Relaxed structures: Pm-3m TbHg(110) on Fd-3m Bi2Ru2O7(110)

4 cells of TbHg(110) on 1 of Bi2Ru2O7(110), with [001] along [1-10]; the film is strained by −1.8% and −1.8% in the plane and +1.6% along its normal. The learned potential PET-MAD placed the film on the substrate, for up to three pairs of terminations. DFT then relaxed up to 6 Å on each side of the interface, with the rest of the substrate held and the rest of the film rigid, and the same atoms of each slab alone.

The interface (16 Bi, 20 Hg, 56 O, 16 Ru and 20 Tb atoms), relaxed in r2SCAN+rVV10:
128
Lattice="7.2593 0 0 0 10.2662 0 0 0 40.32" pbc="T T F"
O 6.037 0.064 6.998
O 2.404 2.503 7.002
O 5.237 2.804 7.088
O 1.608 10.026 7.084
Bi 6.977 4.222 7.297
Bi 3.349 8.61 7.29
Ru 3.633 3.832 7.525
Ru 0.003 8.996 7.518
O 5.107 5.187 7.781
O 1.48 7.645 7.784
O 2.394 5.088 8.026
O 6.022 7.744 8.022
Bi 1.931 1.297 8.723
Bi 5.56 1.261 8.722
O 0.115 2.752 8.787
O 3.746 10.075 8.779
O 3.69 2.963 9.221
O 7.243 5.487 9.178
Ru 1.814 6.356 9.228
Ru 5.444 6.477 9.227
O 3.615 7.344 9.173
O 0.062 9.867 9.215
O 5.032 5.227 10.652
O 1.403 7.605 10.655
O 2.081 5.065 10.754
O 5.711 7.767 10.757
Bi 0.152 3.746 10.959
Ru 3.662 3.824 11.032
Ru 0.032 9.009 11.03
Bi 3.783 9.087 10.959
O 2.128 2.616 11.378
O 5.757 10.218 11.375
O 5.023 2.587 11.486
O 1.39 10.248 11.487
O 3.63 0.474 12.789
Ru 1.815 1.283 12.789
Ru 5.444 1.283 12.789
O 0 2.092 12.789
O 3.63 4.659 12.789
O 0 5.133 12.789
Bi 1.815 6.416 12.789
Bi 5.444 6.416 12.789
O 3.63 7.7 12.789
O 0 8.174 12.789
O 1.48 0 14.268
O 5.78 0 14.268
O 2.15 2.567 14.268
O 5.109 2.567 14.268
Bi 0 3.85 14.604
Ru 3.63 3.85 14.604
Ru 0 8.983 14.604
Bi 3.63 8.983 14.604
O 2.15 5.133 14.939
O 5.109 5.133 14.939
O 1.48 7.7 14.939
O 5.78 7.7 14.939
Ru 1.816 6.421 16.342
Bi 5.404 1.367 16.359
O 3.681 3.018 16.366
O 7.258 5.595 16.391
Ru 5.456 6.416 16.376
O 3.636 7.238 16.413
Bi 1.729 1.109 16.584
O 0.054 2.686 16.617
O 7.195 9.867 16.566
O 3.711 10.159 16.648
O 2.169 5.058 17.744
O 1.464 7.809 17.684
O 5.087 5.127 17.863
O 5.873 7.597 17.895
Ru 3.669 3.753 18.14
Bi 0.124 4.099 18.208
Bi 3.404 8.733 18.299
Ru 0.012 8.873 18.43
O 5.21 2.505 18.485
O 2.142 2.596 18.585
O 1.662 10.178 18.616
O 5.641 9.503 19.703
Bi 2.147 6.171 19.927
Bi 5.394 6.447 19.852
O 3.623 4.461 20.05
O 0.159 7.618 20.068
Ru 6.845 0.647 20.203
Ru 1.768 1.513 20.227
O 0.106 2.615 20.393
Tb 4.992 2.882 20.633
O 3.673 1.087 20.724
O 2.74 8.66 20.905
O 6.192 4.806 21.243
Tb 4.466 9.562 21.63
Tb 0.85 8.865 21.708
Tb 0.797 4.089 21.931
Hg 6.671 1.229 22.927
Hg 2.625 1.741 22.858
Hg 2.986 6.423 22.865
Hg 6.053 6.563 22.951
Hg 2.602 9.522 24.643
Tb 4.707 1.707 25.144
Hg 3.092 4.442 25.119
Hg 6.342 4.437 25.106
Tb 1.051 6.873 25.153
Hg 6.7 9.579 25.224
Tb 1.112 2.065 25.304
Tb 4.618 7.338 25.299
Hg 2.926 1.862 27.864
Hg 6.556 1.862 27.864
Tb 1.111 4.429 27.864
Tb 4.741 4.429 27.864
Hg 2.926 6.995 27.864
Hg 6.556 6.995 27.864
Tb 1.111 9.562 27.864
Tb 4.741 9.562 27.864
Tb 1.113 1.852 30.498
Tb 4.743 1.852 30.498
Hg 2.926 4.425 30.544
Hg 6.556 4.425 30.544
Tb 1.113 6.985 30.498
Tb 4.743 6.985 30.498
Hg 2.926 9.558 30.544
Hg 6.556 9.558 30.544
Hg 2.921 1.851 33.179
Hg 6.55 1.851 33.179
Tb 1.108 4.417 33.173
Tb 4.738 4.417 33.173
Hg 2.921 6.985 33.179
Hg 6.55 6.985 33.179
Tb 1.108 9.55 33.173
Tb 4.738 9.55 33.173

The strained slab of Pm-3m TbHg(110) alone (20 Hg and 20 Tb atoms), relaxed in r2SCAN+rVV10:
40
Lattice="7.2593 0 0 0 10.2662 0 0 0 24" pbc="T T F"
Tb 0.899 4.231 6.745
Tb 4.529 4.176 6.745
Tb 0.899 9.309 6.745
Tb 4.528 9.364 6.745
Hg 2.674 1.638 6.821
Hg 6.383 1.637 6.822
Hg 2.753 6.771 6.822
Hg 6.303 6.771 6.821
Hg 2.714 4.203 9.311
Hg 6.344 4.204 9.311
Hg 2.714 9.337 9.311
Hg 6.344 9.337 9.312
Tb 0.899 1.638 9.399
Tb 4.529 1.638 9.384
Tb 0.899 6.771 9.384
Tb 4.529 6.771 9.399
Hg 2.713 1.641 12.02
Hg 6.343 1.641 12.02
Tb 0.898 4.208 12.02
Tb 4.528 4.208 12.02
Hg 2.713 6.774 12.02
Hg 6.343 6.774 12.02
Tb 0.898 9.341 12.02
Tb 4.528 9.341 12.02
Tb 0.9 1.631 14.655
Tb 4.53 1.631 14.655
Hg 2.713 4.204 14.701
Hg 6.343 4.204 14.701
Tb 0.9 6.764 14.655
Tb 4.53 6.764 14.655
Hg 2.713 9.337 14.701
Hg 6.343 9.337 14.701
Hg 2.708 1.63 17.336
Hg 6.337 1.63 17.336
Tb 0.895 4.195 17.33
Tb 4.525 4.195 17.33
Hg 2.708 6.763 17.336
Hg 6.337 6.763 17.336
Tb 0.895 9.328 17.33
Tb 4.525 9.328 17.33

The interface (16 Bi, 20 Hg, 56 O, 16 Ru and 20 Tb atoms), relaxed in r2SCAN+rVV10:
128
Lattice="7.2593 0 0 0 10.2662 0 0 0 40.32" pbc="T T F"
O 3.644 0.983 7.238
O 0.016 1.593 7.229
O 0.005 5.051 7.23
O 3.633 7.77 7.228
O 3.635 4.75 7.355
Bi 1.817 6.426 7.423
Bi 5.451 6.402 7.423
O 0.009 8.074 7.35
Ru 1.83 1.294 7.455
Ru 5.461 1.274 7.454
O 5.163 2.624 8.782
O 2.099 2.66 8.758
O 1.534 10.207 8.782
O 5.735 10.166 8.75
Ru 3.627 3.883 9.028
Ru 0.001 8.945 9.024
Bi 0.023 4.023 9.117
Bi 3.652 8.808 9.114
O 2.127 5.18 9.421
O 5.151 5.176 9.412
O 1.524 7.655 9.409
O 5.759 7.652 9.42
O 3.555 0.002 10.948
O 3.715 3.15 10.916
O 0.006 5.638 10.929
O 3.637 7.197 10.928
O 0.083 9.685 10.914
Bi 1.643 1.117 11.021
Bi 5.273 1.445 11.022
O 7.184 2.558 10.951
Ru 1.823 6.417 10.979
Ru 5.452 6.415 10.979
O 2.15 5.133 12.425
O 5.109 5.133 12.425
O 1.48 7.7 12.425
O 5.78 7.7 12.425
Bi 0 3.85 12.76
Ru 3.63 3.85 12.76
Ru 0 8.983 12.76
Bi 3.63 8.983 12.76
O 1.48 0 13.095
O 5.78 0 13.095
O 2.15 2.567 13.095
O 5.109 2.567 13.095
O 3.63 0.474 14.575
Ru 1.815 1.283 14.575
Ru 5.444 1.283 14.575
O 0 2.092 14.575
O 3.63 4.659 14.575
O 0 5.133 14.575
Bi 1.815 6.416 14.575
Bi 5.444 6.416 14.575
O 3.63 7.7 14.575
O 0 8.174 14.575
O 5.002 2.58 15.919
O 1.478 10.147 15.882
O 2.149 2.583 16.01
O 5.795 10.241 16.009
Bi 0.123 3.749 16.338
Bi 3.559 9.069 16.314
Ru 3.649 3.867 16.359
Ru 0.005 8.945 16.364
O 2.064 5.077 16.611
O 5.755 7.692 16.627
O 5.126 5.135 16.686
O 1.503 7.662 16.677
O 3.615 7.008 17.993
O 7.244 5.569 18.138
Ru 1.809 6.336 18.114
Ru 5.452 6.439 18.091
Bi 5.908 1.167 18.217
O 3.523 3.214 18.229
O 7.225 9.695 18.239
Bi 2.316 1.41 18.403
O 0.476 2.579 18.47
O 4.27 0.413 19.466
O 5.094 5.363 19.734
O 1.317 7.468 19.691
O 5.715 7.827 19.709
Bi 3.491 8.674 19.747
O 2.112 5.107 19.789
Bi 7.192 4.127 19.943
O 5.414 2.844 19.952
Ru 3.753 3.952 20.099
Ru 0.119 8.973 20.15
O 1.772 10.07 20.182
O 2.558 2.268 20.503
O 6.613 0.637 20.622
Tb 4.706 1.43 21.393
Tb 1.781 6.378 21.546
Tb 5.39 6.612 21.498
Tb 1.145 1.125 21.765
Hg 3.629 4.173 22.795
Hg 3.507 8.883 22.783
Hg 7.093 3.994 22.889
Hg 7.2 8.676 22.855
Hg 3.343 1.37 24.491
Hg 3.59 6.519 24.729
Hg 7.178 1.32 24.807
Hg 6.992 6.419 24.859
Tb 5.258 3.768 25.216
Tb 1.726 3.958 25.169
Tb 1.69 9.014 25.197
Tb 5.296 9.157 25.168
Tb 1.654 1.333 27.769
Tb 5.284 1.333 27.769
Hg 3.469 3.9 27.769
Hg 7.099 3.9 27.769
Tb 1.654 6.466 27.769
Tb 5.284 6.466 27.769
Hg 3.469 9.033 27.769
Hg 7.099 9.033 27.769
Hg 3.47 1.329 30.449
Hg 7.099 1.329 30.449
Tb 1.656 3.889 30.403
Tb 5.286 3.889 30.403
Hg 3.47 6.463 30.449
Hg 7.099 6.463 30.449
Tb 1.656 9.023 30.403
Tb 5.286 9.023 30.403
Tb 1.651 1.321 33.078
Tb 5.281 1.321 33.078
Hg 3.464 3.889 33.084
Hg 7.093 3.889 33.084
Tb 1.651 6.454 33.078
Tb 5.281 6.454 33.078
Hg 3.464 9.022 33.084
Hg 7.093 9.022 33.084
